Relaxed structures from a DFT study of an O vacancy in amorphous InGaZnO4 of low density (4.75 g/cm³)

They can include metastable forms and reference structures, such as a clean host or a free molecule. Learned potentials proposed many of the starting structures, and made any amorphous part.

A periodic cell (Ga24In24O95Zn24, charge +2), relaxed in r2SCAN:
167
Lattice="13.9184 0 0 0 13.9184 0 0 0 13.9184" pbc="T T T"
O 4.235 0.576 0.089
O 6.428 2.232 0.201
In 13.669 4.452 0.337
O 1.216 6.156 0.336
O 9.622 12.525 0.41
Ga 10.035 10.731 0.536
O 0.992 0.57 0.643
O 5.966 11.816 0.616
O 13.663 8.77 0.733
O 12.227 13.482 0.68
In 1.352 10.234 0.788
O 9.153 2.879 0.946
In 6.109 0.134 1.029
O 6.808 5.264 1.074
O 12.639 2.61 1.219
O 10.154 6.738 1.443
In 7.111 10.325 1.378
Ga 13.274 0.882 1.452
Zn 7.39 3.458 1.541
O 2.736 11.838 1.573
O 4.595 7.6 1.654
Zn 12.356 11.789 1.684
O 13.196 5.47 2.031
In 0.411 7.223 1.987
Zn 9.674 13.605 1.953
In 10.798 2.838 2.123
O 7.326 8.445 2.101
O 10.178 9.846 2.135
O 7.753 0.262 2.383
O 1.965 8.892 2.354
In 6.346 6.628 2.541
O 0.099 11.141 2.479
Zn 11.481 5.875 2.561
In 9.252 7.971 2.847
Ga 3.705 8.622 2.847
Ga 3.979 11.961 2.888
O 8.024 11.417 2.991
O 10.921 12.281 3.004
O 5.342 13.156 3.005
O 13.377 0.385 3.222
O 10.306 1.098 3.248
O 4.711 10.251 3.235
O 7.419 3.216 3.449
O 10.724 4.303 3.52
In 0.759 12.763 3.647
Ga 7.068 12.85 3.601
O 8.189 6.214 3.746
Zn 0.586 9.669 3.712
Ga 9.749 10.919 3.696
O 13.646 7.996 3.84
In 8.427 1.602 4.14
O 5.446 5.596 4.103
O 10.847 6.942 4.162
O 2.728 12.476 4.291
Ga 9.729 5.479 4.507
O 9.236 9.268 4.5
In 11.713 13.585 4.486
O 3.808 8.127 4.608
Zn 12.051 8.186 4.899
In 7.029 4.521 5.021
Ga 5.293 9.784 4.994
O 7.706 13.765 5.066
O 13.363 12.458 5.228
O 6.413 8.364 5.458
O 1.342 10.182 5.484
O 6.793 10.916 5.528
O 10.139 11.594 5.48
In 5.064 6.704 5.812
Ga 7.943 9.363 5.755
Ga 2.691 11.532 5.861
O 9.002 4.793 6.005
O 10.639 0.473 6.056
O 7.571 2.415 6.109
O 12.025 9.531 6.211
O 4.048 10.358 6.202
In 2.613 8.663 6.32
Zn 13.449 10.858 6.29
Zn 9.255 13.055 6.353
O 6.259 5.33 6.826
In 6.787 0.679 6.946
Ga 10.588 10.448 6.911
O 5.254 13.09 6.887
O 3.687 7.193 7.242
Ga 6.529 11.743 7.18
O 8.997 9.505 7.269
O 2.378 12.167 7.546
In 8.685 3.528 7.556
O 7.893 12.914 7.656
Zn 11.15 0.983 7.788
Zn 3.82 13.307 8.048
O 13.798 11.104 8.162
O 2.153 9.133 8.322
O 10.938 11.592 8.382
O 9.871 2.169 8.467
O 6.5 10.427 8.456
Zn 6.113 5.537 8.715
Ga 1.585 10.821 8.658
O 6.112 1.29 8.78
Zn 12.785 12.474 8.908
O 12.518 0.427 8.963
Zn 8.268 9.642 9.034
Zn 3.553 8.054 9.064
O 7.682 3.858 9.339
O 4.948 4.125 9.471
Ga 6.189 2.849 9.738
O 3.613 0.107 9.761
O 7.223 6.604 9.979
O 4.631 6.795 9.966
O 0.714 2.387 10.146
Zn 5.631 0.1 10.228
Ga 5.859 10.538 10.171
Ga 10.738 11.32 10.224
Ga 12.97 1.561 10.336
Zn 9.796 2.723 10.293
O 9.945 4.889 10.307
O 9.722 9.812 10.311
Zn 2.487 1.564 10.397
O 4.481 9.387 10.542
O 1.868 11.111 10.457
O 11.777 2.88 10.677
O 7.105 9.23 10.842
O 6.011 12.232 10.801
Ga 8.357 5.537 10.93
Ga 5.961 7.703 10.903
O 12.535 11.629 10.853
In 3.995 5.067 11.034
Zn 2.745 12.758 10.974
O 2.081 5.903 11.195
In 11.683 4.821 11.342
O 5.907 1.847 11.353
O 3.091 3.078 11.442
In 1.107 4.061 11.354
O 10.175 12.565 11.493
Zn 0.251 10.742 11.551
Zn 3.172 10.1 11.814
O 13.091 0.579 11.935
O 9.014 2.094 11.949
O 13.718 8.851 11.916
O 2.068 0.376 12.027
In 8.954 8.902 11.996
O 13.47 5.383 12.13
O 7.602 4.482 12.279
O 8.758 6.874 12.339
In 1.063 7.249 12.494
O 3.712 11.885 12.461
Ga 7.363 1.697 12.562
In 11.985 12.816 12.629
O 5.661 7.113 12.671
Zn 5.621 12.233 12.707
Zn 8.744 12.885 12.655
Ga 0.643 1.214 12.856
O 4.746 4.514 12.924
O 10.907 8.241 12.947
In 4.468 2.422 12.988
O 7.13 13.782 12.95
O 0.715 3.03 13.12
Zn 9.303 3.662 13.145
O 2.626 8.747 13.124
O 0.918 11.587 13.226
O 10.818 4.927 13.252
Ga 6.328 5.412 13.26
Ga 12.477 9.092 13.296
Ga 10.152 6.636 13.573
O 8.501 10.122 13.61
Zn 4.16 7.752 13.731
O 11.798 10.821 13.764
In 2.554 13.116 13.84

A periodic cell (Ga24In24O95Zn24, charge +2), relaxed in HSE06:
167
Lattice="13.9184 0 0 0 13.9184 0 0 0 13.9184" pbc="T T T"
O 4.237 0.601 0.069
O 6.428 2.244 0.171
In 13.688 4.464 0.333
O 1.209 6.174 0.32
O 9.639 12.531 0.437
O 0.996 0.589 0.641
Ga 10.059 10.743 0.559
O 6.011 11.82 0.614
O 12.254 13.491 0.679
O 13.664 8.811 0.781
In 1.347 10.267 0.807
In 6.103 0.149 0.999
O 9.158 2.934 0.962
O 6.763 5.278 1.062
O 12.635 2.618 1.243
In 7.15 10.333 1.372
Ga 13.285 0.897 1.461
Zn 7.374 3.48 1.534
O 10.186 6.765 1.47
O 2.75 11.851 1.562
O 4.606 7.643 1.652
Zn 12.354 11.82 1.712
O 13.21 5.495 2.006
In 0.425 7.236 1.973
Zn 9.657 13.606 1.98
In 10.793 2.847 2.135
O 7.339 8.452 2.084
O 10.165 9.866 2.163
O 1.968 8.91 2.343
O 7.726 0.277 2.361
In 6.34 6.65 2.515
O 0.106 11.18 2.507
Zn 11.508 5.889 2.596
Ga 3.704 8.645 2.844
In 9.25 7.973 2.856
Ga 3.961 11.972 2.901
O 8.01 11.432 2.995
O 10.908 12.295 3.044
O 5.32 13.17 2.981
O 13.38 0.391 3.232
O 10.268 1.124 3.258
O 4.682 10.268 3.278
O 7.382 3.225 3.449
O 10.739 4.312 3.524
Ga 7.042 12.867 3.566
O 8.191 6.21 3.731
Zn 0.569 9.669 3.691
Ga 9.72 10.917 3.725
In 0.745 12.778 3.702
O 13.673 7.977 3.845
In 8.374 1.605 4.113
O 5.44 5.619 4.063
O 10.845 6.943 4.196
O 2.709 12.473 4.31
Ga 9.729 5.48 4.502
O 9.174 9.258 4.496
In 11.719 13.611 4.487
O 3.781 8.114 4.588
Zn 12.091 8.151 4.933
In 7.017 4.564 4.987
Ga 5.28 9.77 5.024
O 7.686 13.759 5.034
O 13.343 12.477 5.255
O 6.364 8.335 5.508
O 1.315 10.18 5.474
O 10.096 11.551 5.508
O 6.779 10.87 5.572
In 4.983 6.669 5.779
Ga 7.916 9.317 5.786
Ga 2.681 11.502 5.865
O 8.977 4.78 5.981
O 10.666 0.452 6.065
O 7.572 2.367 6.082
O 12.021 9.524 6.222
O 4.001 10.298 6.206
In 2.547 8.632 6.26
Zn 13.435 10.864 6.318
Zn 9.251 13.062 6.323
O 6.213 5.339 6.775
In 6.751 0.661 6.914
Ga 10.576 10.421 6.932
O 5.247 13.062 6.887
O 3.463 7.024 7.105
Ga 6.546 11.739 7.201
O 9.004 9.442 7.281
In 8.716 3.46 7.483
O 2.386 12.123 7.552
O 7.888 12.943 7.63
Zn 11.2 0.997 7.78
Zn 3.8 13.305 8.034
O 13.828 11.094 8.181
O 2.147 9.071 8.289
O 9.943 2.211 8.449
O 10.959 11.566 8.396
O 6.535 10.447 8.487
O 6.052 1.266 8.738
Zn 6.236 5.457 8.685
Ga 1.61 10.766 8.662
Zn 3.372 7.772 8.939
Zn 12.807 12.466 8.924
O 12.552 0.429 8.969
Zn 8.306 9.561 9.055
O 7.654 3.815 9.208
O 4.963 4.132 9.454
Ga 6.176 2.824 9.682
O 3.596 0.084 9.759
O 7.167 6.592 10.01
O 4.563 6.814 9.968
Zn 5.619 0.093 10.219
O 0.708 2.398 10.151
Ga 5.955 10.547 10.214
Ga 10.772 11.312 10.241
Ga 12.961 1.58 10.34
Zn 9.791 2.78 10.271
O 9.922 4.937 10.34
O 9.793 9.791 10.326
Zn 2.477 1.553 10.398
O 1.908 11.058 10.456
O 11.779 2.913 10.66
O 4.643 9.388 10.725
O 7.207 9.204 10.802
O 6.047 12.246 10.826
Ga 5.89 7.764 10.889
O 12.564 11.637 10.873
In 3.997 5.056 11
Ga 8.374 5.645 10.997
Zn 2.733 12.738 10.981
O 2.073 5.887 11.163
O 5.922 1.85 11.322
In 11.676 4.835 11.344
O 3.093 3.071 11.433
In 1.107 4.056 11.352
O 10.207 12.553 11.517
Zn 0.279 10.723 11.553
Zn 3.222 10.094 11.842
O 13.073 0.612 11.948
O 9.005 2.139 11.929
O 2.039 0.362 12.021
O 13.734 8.836 11.95
In 8.999 8.934 12.01
O 13.471 5.366 12.12
O 7.615 4.536 12.286
O 8.787 6.928 12.379
Ga 7.367 1.704 12.539
In 1.094 7.243 12.474
O 3.71 11.905 12.476
In 12.012 12.822 12.636
O 5.652 7.118 12.653
Zn 5.617 12.231 12.716
Zn 8.772 12.894 12.68
Ga 0.639 1.226 12.857
O 4.745 4.516 12.883
In 4.485 2.434 12.962
O 10.935 8.258 12.979
O 7.157 13.802 12.955
O 0.72 3.041 13.124
Zn 9.298 3.687 13.148
O 2.626 8.729 13.113
O 10.819 4.958 13.244
Ga 6.309 5.429 13.243
O 0.932 11.585 13.229
Ga 12.5 9.104 13.326
Ga 10.183 6.661 13.602
O 8.535 10.137 13.62
Zn 4.171 7.761 13.727
O 11.814 10.832 13.787
In 2.557 13.136 13.841

A periodic cell (Ga24In24O95Zn24, charge +2), relaxed in r2SCAN:
167
Lattice="13.9184 0 0 0 13.9184 0 0 0 13.9184" pbc="T T T"
O 4.196 0.643 0.117
O 6.453 2.306 0.193
O 9.743 12.673 0.239
In 13.704 4.476 0.325
O 1.194 6.198 0.288
Ga 10.091 10.857 0.434
O 0.986 0.599 0.648
O 5.767 11.229 0.614
O 12.233 13.557 0.668
O 13.64 8.827 0.762
In 1.38 10.237 0.804
O 9.217 2.835 0.969
In 6.063 0.427 1.124
O 6.798 5.163 1.148
O 12.683 2.64 1.238
In 7.378 10.144 1.339
O 2.87 11.71 1.442
Ga 13.294 0.907 1.499
O 10.273 6.737 1.456
Zn 7.501 3.437 1.628
Zn 12.495 11.876 1.636
O 4.525 7.446 1.694
Zn 9.693 13.678 1.842
O 9.766 9.859 1.92
In 0.412 7.255 1.969
O 7.378 8.233 1.983
Ga 4.56 11.554 2.041
O 13.265 5.463 2.053
In 10.854 2.823 2.156
O 7.795 0.316 2.372
O 1.958 8.851 2.357
O 0.181 11.229 2.507
Zn 11.56 5.853 2.623
In 6.295 6.548 2.572
O 5.381 13.059 2.743
In 9.245 7.843 2.862
Ga 3.67 8.493 2.894
O 10.891 12.194 2.871
O 7.941 11.418 2.971
O 13.291 0.362 3.248
O 10.335 1.054 3.228
O 4.779 10.067 3.153
O 7.508 3.144 3.521
Ga 7.056 12.904 3.524
O 10.793 4.274 3.56
Ga 9.681 10.922 3.592
Zn 0.609 9.71 3.719
O 8.216 6.116 3.786
O 13.597 8.059 3.789
In 0.734 12.841 3.822
O 5.453 5.551 4.17
O 10.852 6.906 4.202
In 8.542 1.561 4.278
O 9.251 9.268 4.406
O 2.602 12.779 4.517
In 11.601 13.496 4.455
Ga 9.772 5.417 4.557
O 3.73 8.034 4.658
Zn 12.054 8.191 4.895
Ga 5.304 9.828 4.943
In 7.062 4.484 5.049
O 7.603 13.749 5.054
O 6.429 8.372 5.322
O 13.205 12.438 5.279
O 10.107 11.629 5.385
O 1.343 10.191 5.494
O 6.798 10.91 5.536
Ga 7.951 9.368 5.674
Ga 2.681 11.6 5.84
In 5.111 6.732 5.852
O 10.466 0.508 5.978
O 9.06 4.703 6.045
O 4.056 10.399 6.135
O 7.576 2.366 6.166
O 12.013 9.54 6.189
Zn 13.475 10.835 6.311
Zn 9.157 13.004 6.324
In 2.663 8.71 6.382
O 6.329 5.343 6.824
Ga 10.594 10.49 6.833
O 5.212 13.065 6.939
In 6.72 0.657 6.979
O 9.015 9.519 7.169
Ga 6.477 11.718 7.184
O 3.912 7.381 7.364
In 8.733 3.443 7.591
O 2.369 12.074 7.606
Zn 11.083 0.883 7.728
O 7.846 12.892 7.662
Zn 3.756 13.249 8.087
O 13.744 11.068 8.193
O 2.058 9.077 8.344
O 10.871 11.637 8.317
O 9.852 2.058 8.524
O 6.53 10.434 8.503
Zn 6.314 5.416 8.701
Ga 1.538 10.775 8.701
O 6.04 1.266 8.816
O 12.472 0.412 8.919
Zn 8.298 9.78 8.917
Zn 12.771 12.465 8.908
Zn 3.646 8.244 9.137
O 7.647 3.801 9.316
O 4.995 4.202 9.524
O 3.606 0.086 9.796
Ga 6.143 2.82 9.772
O 7.218 6.541 10.03
O 0.677 2.363 10.11
O 9.653 9.842 10.241
Ga 5.857 10.568 10.225
Ga 10.654 11.384 10.166
Zn 5.613 0.029 10.253
Ga 12.934 1.539 10.296
Zn 9.785 2.637 10.338
O 9.915 4.842 10.302
O 4.508 7.016 10.319
O 4.243 9.784 10.313
Zn 2.451 1.546 10.387
O 1.72 11.161 10.497
O 11.748 2.853 10.685
O 12.406 11.696 10.871
O 6.175 12.235 10.925
In 3.951 5.123 11.034
Ga 8.395 5.539 11.01
O 6.963 9.214 10.998
Zn 2.665 12.761 10.975
Ga 6.062 7.589 11.063
O 2.009 5.879 11.154
In 1.061 4.042 11.315
In 11.658 4.795 11.336
O 5.901 1.796 11.388
O 3.072 3.092 11.377
O 9.989 12.594 11.405
Zn 0.127 10.84 11.598
Zn 3.102 10.162 11.82
O 13.022 0.579 11.914
In 8.931 8.95 11.949
O 13.703 8.885 11.924
O 2.014 0.397 12.03
O 8.98 2.044 11.991
O 13.434 5.369 12.122
O 7.624 4.491 12.336
O 8.784 6.926 12.333
In 1.074 7.28 12.441
O 3.695 11.958 12.461
Ga 7.346 1.597 12.595
Zn 8.517 12.597 12.613
In 11.739 12.946 12.629
O 5.766 7.084 12.846
Zn 5.565 12.224 12.818
Ga 0.569 1.205 12.856
In 4.405 2.432 12.936
O 4.716 4.504 12.915
O 10.862 8.334 12.985
O 0.697 3.024 13.095
O 2.659 8.748 13.104
Zn 9.288 3.635 13.173
O 10.766 4.95 13.227
O 7.026 13.693 13.154
Ga 6.309 5.333 13.342
Ga 12.479 9.125 13.306
O 0.914 11.596 13.255
O 8.515 10.426 13.38
Ga 10.175 6.677 13.58
Zn 4.175 7.749 13.764
O 11.844 10.882 13.756
In 2.496 13.136 13.853

A periodic cell (Ga24In24O95Zn24, charge +2), relaxed in HSE06:
167
Lattice="13.9184 0 0 0 13.9184 0 0 0 13.9184" pbc="T T T"
O 4.183 0.683 0.108
O 6.441 2.317 0.172
In 13.731 4.483 0.328
O 1.188 6.218 0.282
O 9.71 12.64 0.31
Ga 10.089 10.837 0.465
O 0.978 0.588 0.643
O 5.759 11.182 0.61
O 12.226 13.547 0.674
O 13.639 8.853 0.79
In 1.345 10.284 0.839
O 9.212 2.885 0.995
In 6.038 0.455 1.104
O 6.762 5.187 1.123
O 12.669 2.637 1.243
In 7.378 10.138 1.351
O 2.872 11.725 1.429
Ga 13.288 0.908 1.49
O 10.287 6.745 1.474
Zn 7.479 3.474 1.617
O 4.535 7.493 1.693
Zn 12.456 11.883 1.683
Zn 9.683 13.67 1.886
O 13.276 5.479 2.033
In 0.418 7.268 1.961
O 7.397 8.238 1.988
O 9.814 9.864 1.976
Ga 4.556 11.535 2.027
In 10.851 2.831 2.166
O 1.955 8.873 2.338
O 7.759 0.339 2.353
In 6.288 6.571 2.541
O 0.17 11.251 2.528
Zn 11.581 5.861 2.647
O 5.381 13.05 2.697
In 9.254 7.842 2.873
Ga 3.65 8.489 2.913
O 10.872 12.221 2.938
O 7.935 11.42 2.966
O 13.29 0.375 3.243
O 10.291 1.088 3.249
O 4.753 10.072 3.18
O 7.43 3.171 3.514
Ga 7.047 12.91 3.491
O 10.806 4.278 3.565
Ga 9.663 10.912 3.636
Zn 0.605 9.701 3.717
O 8.229 6.11 3.775
O 13.608 8.043 3.788
In 0.722 12.859 3.838
O 5.455 5.592 4.135
In 8.455 1.578 4.212
O 10.857 6.905 4.226
O 9.198 9.246 4.414
O 2.573 12.797 4.539
In 11.623 13.54 4.458
Ga 9.781 5.417 4.558
O 3.607 7.94 4.64
Zn 12.088 8.16 4.932
In 7.056 4.542 5.022
Ga 5.33 9.886 4.954
O 7.602 13.748 5.019
O 6.38 8.388 5.334
O 13.195 12.445 5.271
O 10.054 11.562 5.434
O 1.319 10.19 5.493
O 6.82 10.904 5.574
Ga 7.935 9.332 5.709
In 5.059 6.737 5.821
Ga 2.652 11.584 5.83
O 10.542 0.475 6.006
O 9.04 4.711 6.033
O 7.592 2.336 6.137
O 4.016 10.373 6.09
O 12.001 9.524 6.216
Zn 13.448 10.841 6.318
Zn 9.18 13.029 6.295
In 2.637 8.694 6.362
O 6.295 5.365 6.783
Ga 10.568 10.444 6.874
O 5.239 13.058 6.944
In 6.714 0.662 6.956
O 9.004 9.439 7.204
Ga 6.533 11.744 7.209
O 3.879 7.37 7.339
In 8.75 3.409 7.538
O 2.377 12.066 7.592
O 7.873 12.947 7.644
Zn 11.147 0.918 7.736
Zn 3.745 13.269 8.043
O 13.758 11.085 8.189
O 2.06 9.08 8.323
O 10.873 11.584 8.36
O 9.917 2.109 8.501
O 6.571 10.461 8.512
Zn 6.344 5.393 8.669
Ga 1.544 10.773 8.687
O 6.014 1.256 8.785
O 12.51 0.41 8.94
Zn 12.759 12.451 8.93
Zn 8.294 9.669 8.964
Zn 3.647 8.231 9.114
O 7.644 3.761 9.238
O 5.003 4.197 9.498
Ga 6.14 2.809 9.729
O 3.584 0.082 9.768
O 7.238 6.527 10.018
O 0.667 2.38 10.13
Zn 5.587 0.031 10.237
Ga 5.872 10.566 10.213
Ga 10.666 11.352 10.204
Ga 12.932 1.544 10.318
Zn 9.776 2.667 10.322
O 9.922 4.858 10.322
O 4.523 6.995 10.288
O 4.281 9.75 10.32
O 9.671 9.817 10.283
Zn 2.442 1.55 10.373
O 1.74 11.149 10.483
O 11.739 2.844 10.71
O 7.002 9.194 10.942
O 12.426 11.673 10.889
O 6.148 12.232 10.918
In 3.95 5.116 10.99
Ga 8.421 5.578 11.034
Ga 6.067 7.583 11.027
Zn 2.666 12.762 10.972
O 2.012 5.867 11.154
In 1.068 4.041 11.331
O 5.894 1.804 11.362
O 3.074 3.093 11.363
In 11.66 4.779 11.351
O 10.039 12.571 11.46
Zn 0.159 10.8 11.589
Zn 3.124 10.162 11.809
O 13.035 0.586 11.935
O 2.017 0.399 12.028
O 8.958 2.052 11.979
In 8.942 8.948 11.98
O 13.712 8.86 11.953
O 13.434 5.327 12.13
O 7.632 4.513 12.328
O 8.8 6.941 12.354
In 1.118 7.286 12.436
O 3.695 11.968 12.463
Ga 7.324 1.613 12.575
In 11.808 12.913 12.637
Zn 8.567 12.676 12.655
O 5.78 7.097 12.815
Zn 5.575 12.2 12.816
Ga 0.588 1.218 12.858
In 4.404 2.452 12.913
O 4.719 4.513 12.869
O 10.879 8.327 13.007
O 0.732 3.031 13.119
O 2.684 8.72 13.054
O 7.019 13.707 13.148
Zn 9.284 3.631 13.175
O 10.757 4.96 13.221
Ga 6.303 5.346 13.31
Ga 12.487 9.121 13.326
O 0.922 11.591 13.251
O 8.523 10.373 13.431
Ga 10.191 6.678 13.601
Zn 4.198 7.761 13.755
O 11.837 10.876 13.778
In 2.501 13.144 13.844

A periodic cell (Ga24In24O95Zn24, charge +2), relaxed in r2SCAN:
167
Lattice="13.9184 0 0 0 13.9184 0 0 0 13.9184" pbc="T T T"
Zn 3.821 7.505 -0.001
O 4.192 0.611 0.091
O 2.003 6.604 0.149
O 6.455 2.193 0.155
In 13.226 4.289 0.18
O 10.031 12.422 0.188
Ga 10.108 10.639 0.514
O 0.724 0.449 0.554
O 11.586 0.456 0.553
O 13.453 8.817 0.564
In 1.393 10.259 0.686
O 5.792 11.803 0.653
In 6.08 0.154 1.04
O 9.117 2.858 0.966
O 6.686 5.17 1.217
Ga 13.114 0.972 1.436
O 10.574 7.048 1.396
In 6.886 10.274 1.414
O 12.726 2.791 1.522
Zn 7.352 3.391 1.547
In 0.686 7.292 1.615
O 2.619 11.954 1.62
O 13.414 5.674 1.693
Zn 10.014 13.723 1.738
O 4.654 7.663 1.768
O 7.451 8.406 1.968
In 10.763 2.902 2.123
Zn 12.456 9.604 2.132
O 10.525 9.893 2.146
O 7.852 0.2 2.278
O 1.997 8.854 2.341
O 0.091 10.85 2.411
Zn 11.843 6.085 2.646
In 6.38 6.661 2.58
In 9.328 7.945 2.798
Ga 3.948 12.003 2.883
Ga 3.716 8.574 2.989
O 7.943 11.289 2.986
O 5.36 13.161 3.015
O 13.343 0.307 3.118
O 10.65 12.448 3.1
O 10.363 1.231 3.307
O 4.691 10.263 3.279
O 10.927 4.494 3.361
O 13.27 8.272 3.419
In 0.673 12.605 3.369
O 7.422 3.175 3.457
Ga 7.142 12.853 3.502
O 8.301 6.228 3.642
Ga 9.713 11.019 3.735
Zn 0.763 9.557 3.799
In 8.45 1.544 4.077
O 5.54 5.645 4.198
O 10.913 6.978 4.194
O 2.636 12.419 4.24
Ga 9.822 5.472 4.416
O 9.297 9.289 4.399
In 11.734 13.622 4.428
O 3.633 7.952 4.695
Zn 11.946 8.334 4.932
In 7.081 4.488 5.03
Ga 5.396 9.96 5.022
O 7.692 13.744 5.027
O 13.355 12.375 5.056
O 6.452 8.444 5.28
O 1.332 10.099 5.542
O 6.898 10.943 5.637
O 10.048 11.525 5.578
Ga 8.026 9.372 5.699
Ga 2.622 11.52 5.821
O 9.105 4.673 5.859
In 5.194 6.785 5.894
O 10.676 0.458 6.053
O 7.58 2.392 6.093
O 4.054 10.401 6.155
O 12.064 9.563 6.295
Zn 13.451 10.954 6.305
Zn 9.266 13.089 6.336
In 2.72 8.676 6.452
In 6.736 0.687 6.912
O 6.484 5.442 6.853
Ga 10.608 10.45 6.992
O 5.278 13.036 6.971
O 9.066 9.363 7.225
Ga 6.621 11.774 7.285
O 4.03 7.429 7.442
In 8.791 3.455 7.465
O 2.324 12.124 7.517
Zn 11.196 1.022 7.745
O 7.931 13.013 7.681
Zn 3.772 13.214 8.062
O 13.706 11.214 8.182
O 2.047 9.122 8.36
O 10.12 2.363 8.491
O 10.856 11.559 8.483
O 6.637 10.445 8.559
O 6.046 1.348 8.734
Ga 1.484 10.824 8.678
Zn 6.518 5.486 8.752
O 12.498 0.498 8.988
Zn 8.36 9.697 8.956
Zn 12.692 12.52 9.065
O 7.773 3.831 9.235
Zn 3.672 8.31 9.18
O 5.147 4.295 9.531
O 3.609 0.116 9.742
Ga 6.259 2.871 9.729
O 0.726 2.425 10.092
Zn 5.635 0.112 10.178
O 7.211 6.66 10.212
O 4.207 9.927 10.213
Ga 5.871 10.606 10.24
Ga 12.922 1.754 10.264
Zn 9.891 2.995 10.307
Ga 10.587 11.376 10.33
Zn 2.466 1.573 10.358
O 9.577 9.828 10.376
O 9.946 5.069 10.52
O 4.436 7.128 10.468
O 1.654 11.245 10.457
O 11.899 3.208 10.684
O 6.111 12.307 10.858
Zn 2.649 12.813 10.927
In 4.014 5.123 11.011
O 2.054 5.84 10.964
O 12.312 11.797 11.029
Ga 8.445 5.775 11.23
Ga 5.976 7.666 11.248
O 6.854 9.306 11.231
O 6.002 1.829 11.331
O 3.133 3.079 11.389
In 1.138 4.019 11.395
In 11.793 5.193 11.398
O 9.814 12.679 11.39
Zn 0.077 10.936 11.623
O 13.854 8.894 11.723
Zn 3.091 10.244 11.749
O 12.905 0.704 11.835
O 9.047 2.135 11.89
O 1.964 0.421 11.994
In 8.853 9.084 12.15
In 1.258 7.308 12.229
O 13.674 5.426 12.275
O 11.585 7.148 12.366
O 3.646 12.021 12.434
O 7.705 4.625 12.464
Ga 7.45 1.581 12.554
O 8.867 7.074 12.618
In 11.446 13.335 12.616
Zn 5.528 12.29 12.725
Ga 0.486 1.172 12.79
Zn 8.51 12.41 12.796
In 4.513 2.406 12.93
O 4.763 4.481 12.888
Ga 12.434 8.682 12.867
O 5.626 7.103 12.99
O 10.904 9.719 13.049
O 0.584 2.97 13.108
O 2.609 9.004 13.12
O 7.162 13.714 13.064
Zn 9.364 3.592 13.159
O 0.872 11.671 13.241
O 10.989 4.724 13.424
Ga 6.279 5.384 13.4
Ga 10.371 6.525 13.619
O 8.342 10.418 13.704
In 2.474 13.188 13.816
